Relaxed structures from a DFT study of a Si dangling bond (backed by three Si, a centre of the Pb family) near the interface of SiO2 on Si(111) (model 2)

They can include metastable forms and reference structures, such as a clean host or a free molecule. Learned potentials proposed many of the starting structures, and made any amorphous part.

A periodic cell (H7O168Si366, charge +1), relaxed in HSE06:
541
Lattice="11.5491 13.3358 0 -11.5491 13.3358 0 0.6041 -0.0856 30.1759" pbc="T T T"
Si 2.176 3.25 0.81
Si -7.441 13.33 0.76
Si 4.108 13.33 0.759
Si 2.176 16.586 0.811
Si -1.719 3.319 0.948
Si 4.006 6.66 0.854
Si 0.191 6.858 0.922
Si -5.576 9.889 0.861
Si 5.973 9.889 0.86
Si -11.504 13.347 0.875
Si 0.045 13.348 0.876
Si -1.719 16.655 0.947
Si 4.006 19.996 0.855
Si 0.191 20.195 0.921
Si -3.685 6.613 1.029
Si 2.005 9.965 0.999
Si -5.528 16.631 1.005
Si 6.021 16.631 1.006
Si -3.685 19.949 1.028
Si 2.006 23.3 0.998
Si -1.608 9.929 1.086
Si -1.607 23.265 1.084
Si -3.721 13.344 1.162
Si 7.828 13.344 1.162
Si 2.071 5.527 1.546
Si -9.462 12.262 1.491
Si 2.087 12.262 1.491
Si 2.071 18.863 1.546
Si -7.545 8.872 1.647
Si 4.004 8.872 1.647
Si 0.22 2.214 1.66
Si -1.689 5.573 1.653
Si -3.63 8.854 1.715
Si -5.637 12.127 1.706
Si 5.912 12.127 1.706
Si -7.473 15.511 1.683
Si 4.077 15.511 1.684
Si 0.219 15.55 1.66
Si -5.635 18.865 1.719
Si -1.689 18.909 1.652
Si 5.914 18.866 1.721
Si -3.63 22.19 1.713
Si -1.769 12.177 1.779
Si 9.78 12.177 1.779
Si -3.62 15.577 1.859
Si 7.929 15.578 1.86
Si 0.222 8.888 2.089
Si 0.222 22.224 2.088
Si -9.449 12.227 3.922
Si 2.1 12.228 3.922
Si 0.202 2.203 4.03
Si -1.717 5.547 4.03
Si 2.094 5.521 3.957
Si -7.523 8.874 4.022
Si 4.026 8.875 4.021
Si -7.508 15.516 4.041
Si 0.202 15.539 4.03
Si 4.041 15.517 4.042
Si -1.716 18.883 4.029
Si 2.095 18.858 3.956
Si -3.655 8.875 4.071
Si -5.627 12.166 4.059
Si -1.751 12.195 4.114
Si 5.922 12.167 4.059
Si 9.798 12.195 4.114
Si -5.618 18.876 4.065
Si 5.931 18.877 4.067
Si -3.655 22.212 4.07
Si -3.655 15.557 4.17
Si 7.893 15.557 4.171
Si 0.199 22.203 4.349
Si 0.198 8.867 4.35
Si 0.194 4.422 4.818
Si -5.598 7.77 4.83
Si 5.951 7.77 4.827
Si -7.564 11.095 4.813
Si 3.985 11.096 4.812
Si -9.435 14.411 4.816
Si -5.596 14.401 4.844
Si 2.114 14.412 4.816
Si 5.953 14.402 4.845
Si -7.541 17.751 4.811
Si 0.194 17.758 4.818
Si 4.008 17.751 4.812
Si -3.662 4.465 4.853
Si -1.767 7.735 4.911
Si 2.155 7.712 4.867
Si -3.686 11.088 4.857
Si 0.21 11.145 4.877
Si 7.863 11.089 4.857
Si -1.716 14.429 4.864
Si 9.833 14.429 4.865
Si -3.662 17.801 4.851
Si 2.155 21.047 4.868
Si -1.767 21.072 4.908
Si 0.209 24.481 4.877
Si -3.665 4.447 7.205
Si 0.193 4.416 7.179
Si -1.761 7.741 7.248
Si 2.137 7.732 7.21
Si -5.598 7.767 7.192
Si 5.951 7.768 7.188
Si -7.535 11.096 7.175
Si -3.673 11.089 7.2
Si 0.2 11.125 7.218
Si 4.014 11.098 7.174
Si 7.875 11.092 7.2
Si -9.436 14.408 7.184
Si -5.598 14.407 7.196
Si -1.726 14.421 7.214
Si 2.115 14.408 7.184
Si 5.951 14.408 7.196
Si 9.822 14.422 7.214
Si -7.528 17.754 7.177
Si -3.664 17.783 7.203
Si 0.196 17.752 7.179
Si 4.022 17.755 7.179
Si -1.76 21.079 7.245
Si 2.138 21.068 7.211
Si 0.2 24.461 7.218
Si -5.592 16.642 7.949
Si -1.739 3.315 7.967
Si 2.112 3.293 7.967
Si 0.194 6.635 7.97
Si 4.048 6.635 7.991
Si -3.692 6.654 8.018
Si -5.604 9.993 7.967
Si -1.734 9.99 7.965
Si 2.111 9.974 7.963
Si 5.945 9.992 7.964
Si -11.356 13.327 8.018
Si -7.516 13.305 7.996
Si -3.666 13.31 7.978
Si 0.194 13.327 8.017
Si 4.033 13.306 7.998
Si 7.882 13.311 7.98
Si 2.113 16.629 7.97
Si 5.957 16.642 7.952
Si -1.738 16.651 7.964
Si -3.691 19.991 8.012
Si 0.193 19.972 7.968
Si 4.048 19.971 7.996
Si -1.735 23.327 7.964
Si 2.111 23.309 7.964
Si -1.74 3.305 10.32
Si 2.114 3.284 10.326
Si 0.191 6.638 10.32
Si 4.03 6.655 10.338
Si -5.588 9.992 10.323
Si -1.733 9.988 10.318
Si 2.115 9.989 10.309
Si 5.961 9.996 10.318
Si -3.671 13.3 10.334
Si 7.876 13.305 10.335
Si -5.587 16.639 10.31
Si -1.734 16.64 10.317
Si 2.121 16.62 10.328
Si 5.962 16.639 10.313
Si 0.197 19.975 10.317
Si 4.033 19.987 10.343
Si -1.733 23.327 10.317
Si 2.116 23.322 10.31
Si -3.691 6.651 10.361
Si -7.508 13.302 10.361
Si 0.187 13.311 10.363
Si 4.044 13.306 10.363
Si 11.733 13.312 10.364
Si -3.687 19.992 10.356
Si 0.179 2.194 11.124
Si -1.746 5.532 11.075
Si 2.116 5.506 11.086
Si -3.66 8.888 11.107
Si 0.198 8.872 11.078
Si 4.038 8.899 11.097
Si 7.888 8.892 11.103
Si -9.438 12.196 11.13
Si -1.749 12.203 11.129
Si 2.114 12.198 11.131
Si 9.796 12.205 11.131
Si -7.497 15.532 11.126
Si -3.659 15.523 11.095
Si 0.184 15.53 11.123
Si 4.055 15.533 11.14
Si 7.886 15.525 11.108
Si 2.115 18.842 11.092
Si -5.615 18.857 11.1
Si -1.744 18.87 11.063
Si 5.932 18.853 11.115
Si 0.195 22.208 11.078
Si 4.038 22.231 11.102
Si -5.583 12.196 11.166
Si 5.966 12.194 11.167
Si -1.756 5.531 13.41
Si 2.093 5.503 13.433
Si 0.21 8.875 13.419
Si 4.04 8.934 13.444
Si 2.112 18.828 13.437
Si -5.638 18.871 13.443
Si -1.731 18.878 13.4
Si 0.215 22.212 13.42
Si 4.043 22.261 13.449
Si 0.173 2.183 13.476
Si -3.649 8.881 13.459
Si 7.905 8.89 13.455
Si -9.445 12.202 13.485
Si -1.762 12.2 13.488
Si 2.107 12.206 13.486
Si 5.975 12.183 13.548
Si 9.784 12.206 13.49
Si -7.487 15.528 13.495
Si -3.641 15.515 13.455
Si 0.185 15.519 13.475
Si 4.077 15.534 13.508
Si 7.893 15.52 13.465
Si 5.906 18.855 13.456
Si -5.574 12.165 13.552
Si 2.151 7.737 14.136
Si 5.951 7.778 14.149
Si -3.684 17.768 14.106
Si 2.15 21.066 14.135
Si 0.149 4.408 14.201
Si -5.598 7.764 14.158
Si -1.706 7.753 14.169
Si 0.167 11.093 14.234
Si -9.425 14.432 14.233
Si 2.135 14.435 14.237
Si 0.16 17.744 14.201
Si 7.855 17.763 14.162
Si -1.705 21.097 14.168
Si 0.162 24.43 14.235
Si 4.012 4.41 14.293
Si -5.549 14.415 14.287
Si -1.732 14.415 14.309
Si 6.001 14.405 14.322
Si 9.804 14.421 14.316
Si 4.005 17.745 14.337
Si -7.542 11.135 14.362
Si -3.634 11.063 14.366
Si 4.013 11.141 14.358
Si 7.909 11.07 14.365
Si 2.195 7.698 16.45
Si -3.689 17.824 16.448
Si 2.202 21.03 16.448
Si 0.099 4.404 16.535
Si -1.638 7.723 16.495
Si -5.588 7.784 16.476
Si 5.96 7.806 16.467
Si 0.112 17.738 16.537
Si 7.802 17.794 16.48
Si -1.63 21.062 16.496
Si 0.153 11.08 16.58
Si -9.414 14.435 16.579
Si 2.149 14.449 16.583
Si 0.15 24.415 16.581
Si 3.912 4.417 16.726
Si -5.477 14.313 16.7
Si -1.737 14.407 16.693
Si 6.071 14.396 16.697
Si 9.795 14.419 16.702
Si 3.974 17.725 16.734
Si -3.596 10.986 16.76
Si 7.952 11.004 16.76
Si -7.559 11.174 16.765
Si 3.99 11.189 16.76
Si -5.614 16.623 16.898
Si -3.633 6.697 17.168
Si -3.642 20.065 17.166
Si 0.295 6.605 17.263
Si 2.045 9.889 17.251
Si 0.299 19.941 17.262
Si 2.036 23.218 17.251
Si 1.922 3.269 17.428
Si -1.886 3.377 17.353
Si 4.124 6.686 17.391
Si -5.631 9.967 17.352
Si 5.918 9.984 17.353
Si 0.256 13.319 17.359
Si 11.78 13.319 17.36
Si 1.958 16.63 17.427
Si 5.968 16.648 17.39
Si -1.864 16.69 17.355
Si 4.117 19.992 17.392
Si -1.632 9.833 17.509
Si 4.085 13.503 17.545
Si -1.641 23.174 17.508
Si -3.556 13.185 17.601
Si 7.955 13.205 17.594
Si -7.493 13.487 17.557
O -3.648 6.781 18.798
O 1.696 9.524 18.83
O -3.667 20.101 18.795
O 1.694 22.859 18.832
H 6.084 16.709 18.875
O 0.353 0.064 19.001
O 1.63 3.224 19.049
O -2.151 3.62 18.968
O 4.254 6.809 19.031
O 0.354 13.393 19.002
O 1.631 16.565 19.045
O -2.182 16.942 18.958
O 4.247 20.162 19.032
O -7.37 14.012 19.131
O 4.174 14.001 19.132
Si 0.552 6.662 19.589
Si -5.969 9.767 19.639
Si 5.578 9.769 19.639
Si 0.551 20 19.588
Si -1.374 9.116 19.805
Si -1.379 22.451 19.801
O -7.548 9.823 19.969
O 4 9.818 19.97
O -9.405 11.732 19.968
O 2.138 11.726 19.983
Si -3.29 13.274 19.999
Si 8.257 13.278 19.985
Si -3.941 7.602 20.135
O -0.557 7.737 20.058
Si 2.427 10.144 20.14
O -2.474 14.635 20.135
O 9.077 14.638 20.13
Si -3.949 20.933 20.133
O -0.565 21.07 20.052
Si 2.428 23.484 20.137
O 0.31 5.187 20.237
O 1.982 7.16 20.18
O -5.356 8.368 20.165
O 6.186 8.363 20.158
O 0.302 18.524 20.232
O 1.975 20.5 20.188
Si -10.366 12.977 20.314
Si 1.184 12.978 20.319
O -2.869 22.115 20.343
Si -2.037 2.816 20.365
Si 0.822 3.65 20.393
O -2.862 8.786 20.354
O -5.263 10.975 20.446
Si -2.04 16.151 20.364
Si 0.824 16.989 20.384
Si 3.5 6.694 20.459
O 6.287 10.969 20.453
Si 3.496 20.034 20.458
O -0.469 2.76 20.736
O -2.421 12.117 20.737
O 9.134 12.121 20.723
Si -7.736 14.027 20.725
Si 3.816 14.025 20.722
O -0.473 16.1 20.72
O -0.684 10.232 20.754
O -9.346 14.105 20.848
O -0.692 23.562 20.758
O 3.554 5.138 20.878
O -4.666 13.418 20.856
O 6.889 13.415 20.859
O 2.205 14.104 20.852
O 3.547 18.478 20.877
O -3.95 6.458 21.251
O -7.147 12.647 21.326
O 4.404 12.645 21.327
O -3.955 19.789 21.25
H 1.939 9.626 21.411
Si -5.599 12.217 21.415
Si 5.953 12.218 21.416
H 1.94 22.978 21.413
Si -1.108 11.588 21.525
Si 10.437 11.588 21.52
O 0.104 12.647 21.456
O -2.986 16.771 21.507
O 8.568 16.771 21.51
O 0.111 25.973 21.453
O 1.808 3.413 21.648
O -7.086 15.202 21.627
O 4.462 15.198 21.629
O 1.8 16.751 21.647
O 4.086 7.481 21.74
O 4.084 20.821 21.739
Si 2.834 4.522 22.192
Si 2.831 17.858 22.189
O 1.87 5.669 22.844
O 1.866 19.004 22.845
Si -3.963 6.461 22.853
Si -3.964 19.795 22.853
O -6.474 9.495 23.021
O 5.073 9.493 23.022
O -5.309 11.874 22.953
O 6.242 11.872 22.954
Si -3.624 16.788 22.999
Si 7.925 16.79 22.998
Si 4.821 7.899 23.112
O -1.308 11.297 23.089
O 10.236 11.303 23.086
Si -6.674 15.868 23.06
Si 4.875 15.869 23.058
O -5.06 16.04 23.05
O 6.489 16.044 23.052
O -7.553 17.249 23.136
O 3.993 17.248 23.133
Si 4.822 21.235 23.109
O -5.315 7.168 23.348
O -2.626 7.23 23.299
O 6.233 7.165 23.349
O -2.628 20.563 23.297
O -3.931 18.305 23.426
O 7.62 18.307 23.427
O -0.509 4.556 23.663
O -0.514 17.89 23.662
Si 0.673 5.643 23.933
Si -5.65 10.596 23.873
Si 5.898 10.595 23.873
Si 0.67 18.976 23.932
O -2.508 16.2 24.03
O 9.041 16.203 24.032
O -0.104 7.073 24.134
O -0.107 20.406 24.134
O -4.227 9.967 24.282
O 7.319 9.961 24.283
O 3.932 7.538 24.418
O -7.053 15.035 24.391
O 4.497 15.038 24.392
O 3.933 20.876 24.417
Si -1.654 7.406 24.561
Si -0.858 11.575 24.619
Si -1.656 20.74 24.56
Si -0.861 24.912 24.616
O 0.029 2.246 24.715
Si -1.095 3.392 24.652
O 0.027 15.58 24.715
Si -1.096 16.727 24.652
O -0.19 13.033 24.781
O 11.357 13.034 24.781
O -1.954 8.876 25.134
O -6.571 11.054 25.11
O 4.978 11.052 25.11
O -1.956 22.21 25.133
O 0.248 10.514 25.159
O 0.245 23.851 25.156
O 1.455 5.131 25.252
O -9.309 14.141 25.286
O 2.241 14.141 25.287
O 1.449 18.462 25.252
Si 0.625 0.937 25.437
Si -3.096 9.983 25.421
Si 8.452 9.982 25.42
Si 0.626 14.272 25.437
O -2.25 11.372 25.455
O 9.297 11.371 25.453
O -2.108 6.398 25.734
O -2.112 19.731 25.733
Si -7.857 14.716 25.764
Si 3.693 14.717 25.764
Si 3.914 7.536 26.038
Si 3.913 20.872 26.037
O -1.317 3.983 26.161
O 2.58 10.784 26.246
O -1.321 17.317 26.16
O 2.579 24.124 26.242
Si -7.391 10.539 26.41
Si 4.16 10.537 26.411
O 2.417 7.188 26.535
O 2.415 20.522 26.532
O -7.161 8.961 26.606
O 4.392 8.96 26.606
Si 1.023 10.546 26.581
Si 1.022 23.883 26.578
Si 1.589 5.814 26.705
O 4.91 6.446 26.681
O -6.939 13.72 26.657
O 4.61 13.719 26.657
O -8.11 16.009 26.703
O 3.439 16.009 26.705
Si 1.587 19.149 26.703
O 4.91 19.784 26.683
Si -1.375 5.464 26.817
O -3.949 9.736 26.775
O 7.6 9.735 26.775
Si -1.378 18.798 26.817
O 0.33 1.016 27.023
O 0.33 14.351 27.023
O 0.077 6.056 27.187
O 0.074 19.392 27.185
O 0.754 9.2 27.452
O 0.465 11.774 27.454
O 0.756 22.537 27.45
O 0.465 25.11 27.453
O -4.586 12.792 27.6
O 6.963 12.792 27.6
O 2.35 4.836 27.713
O -6.805 11.34 27.678
O 4.746 11.339 27.678
O -1.817 13.092 27.69
O 9.732 13.091 27.69
O 2.347 18.171 27.713
Si -6.212 12.841 27.811
Si 5.337 12.841 27.811
Si -0.218 13.148 27.946
Si 11.332 13.148 27.946
Si 3.412 3.652 27.978
Si 3.411 16.989 27.978
Si 5.318 5.884 28.139
Si 5.317 19.221 28.14
O -2.197 5.528 28.206
O -6.663 17.654 28.176
O 4.883 17.656 28.177
O -2.199 18.863 28.206
O -4.654 6.099 28.312
O -4.654 19.435 28.311
Si -3.674 9.597 28.36
Si 7.875 9.596 28.36
Si -3.171 12.563 28.385
Si 8.379 12.563 28.385
O -2.909 8.162 28.495
O -2.908 21.497 28.495
O -2.915 10.985 28.746
O 8.634 10.985 28.746
Si -3.232 6.6 28.896
Si -3.232 19.936 28.896
H -1.699 3.772 29.025
H -1.699 17.107 29.023
Si 0.794 22.288 29.049
Si 0.793 8.951 29.051
O 2.944 2.939 29.349
O -6.602 13.365 29.296
O 4.947 13.365 29.296
O 4.587 6.643 29.371
O -4.945 9.574 29.377
O 6.604 9.573 29.377
O 2.943 16.275 29.35
O 4.588 19.98 29.373
O -1.153 3.123 29.481
O 0.788 7.383 29.534
O 0.256 13.374 29.46
O 11.806 13.373 29.459
O -1.154 16.458 29.48
O 0.789 20.719 29.532
O 2.175 9.642 29.587
O 2.176 22.978 29.587
O -0.519 9.686 29.682
O -3.287 13.436 29.721
O 8.263 13.436 29.721
H -4.815 16.509 29.698
H 6.735 16.511 29.699
O -0.518 23.023 29.68
